Relaxed point defects in Sc3SbTe3 (I4132)

Each is one defect in a periodic cell, named by the atoms that it adds and removes. Nearby atoms may have rearranged, and its site needn't be the most stable one. Unless it was free, the lattice is the bulk crystal's, which may come from another functional.

One interstitial Si atom (Sb12Sc36SiTe36), relaxed in r2SCAN+rVV10 with the lattice free:
85
Lattice="0.0096 -11.6766 -0.0026 -0.0001 0.0025 11.684 -17.5032 -17.4969 17.522" pbc="T T T"
Sb -1.385 -7.307 1.467
Sc -1.492 -4.372 1.501
Te -1.463 -1.476 1.474
Te -4.372 -13.159 4.396
Sc -1.481 -13.144 4.398
Te -1.459 -10.246 4.402
Te -4.395 -7.325 4.403
Sc -1.487 -7.347 4.401
Sb -1.452 -4.404 4.392
Sb -7.298 -13.161 7.318
Sc -4.374 -13.143 7.321
Sc -7.293 -10.232 7.314
Te -4.37 -10.242 7.32
Te -7.295 -7.324 7.323
Sc -4.382 -7.338 7.311
Te -1.454 -7.317 7.314
Sb -4.393 -4.403 7.323
Sc -1.506 -4.406 7.283
Te -1.456 -1.491 7.323
Te -10.208 -18.998 10.235
Te -7.311 -16.078 10.242
Sc -4.431 -16.056 10.246
Te -10.216 -13.161 10.242
Te -4.368 -13.163 10.243
Sc -4.367 -10.251 10.239
Te -1.447 -10.253 10.232
Sb -7.295 -10.238 10.242
Sc -1.483 -7.351 10.21
Sc -7.313 -7.313 10.24
Te -1.458 -4.376 10.232
Sc -7.297 -13.166 10.251
Sb -4.376 -7.309 10.251
Sc -13.08 -21.932 13.124
Sc -13.118 -16.065 13.137
Sc -10.206 -13.175 13.146
Sb -13.132 -19.003 13.163
Sc -10.187 -18.984 13.158
Te -10.206 -16.08 13.158
Te -13.136 -13.154 13.162
Te -7.289 -13.161 13.16
Sb -10.205 -10.239 13.173
Sc -7.275 -10.243 13.17
Te -4.375 -10.244 13.161
Sc -1.484 -10.242 13.164
Te -7.29 -7.32 13.163
Sc -4.384 -7.327 13.186
Te -4.389 -4.404 13.156
Te -16.044 -24.811 16.137
Sc -16.047 -21.925 16.091
Te -13.13 -21.913 16.096
Sc -13.093 -18.968 16.093
Te -10.197 -19.004 16.083
Sb -13.142 -16.087 16.072
Sc -10.191 -16.088 16.078
Te -7.29 -16.084 16.073
Sc -13.099 -13.193 16.091
Sb -10.199 -13.157 16.078
Sc -7.274 -13.163 16.071
Sc -10.154 -10.235 16.108
Te -7.274 -10.235 16.084
Sc -4.4 -4.401 16.071
Sb -16.031 -27.68 18.988
Te -16.043 -21.915 18.99
Sc -16.054 -18.962 19.045
Te -13.142 -18.995 18.995
Sc -13.082 -16.06 19.015
Te -10.197 -16.093 19
Sc -7.309 -16.087 18.996
Te -13.144 -13.176 18.972
Sc -10.246 -13.167 19.019
Te -10.219 -10.237 19
Si -16.134 -24.99 19.195
Te -16.055 -24.824 21.915
Sc -16.029 -21.901 21.913
Te -13.138 -21.92 21.905
Sb -16.048 -18.996 21.932
Sc -13.1 -18.989 21.912
Sc -16.052 -16.065 21.939
Te -13.132 -16.073 21.923
Sc -10.223 -10.243 21.908
Sc -16.057 -18.957 24.819
Te -16.052 -16.057 24.847
Te -16.044 -21.938 24.854
Sc -16.06 -27.718 27.728
Te -16.074 -18.994 27.771
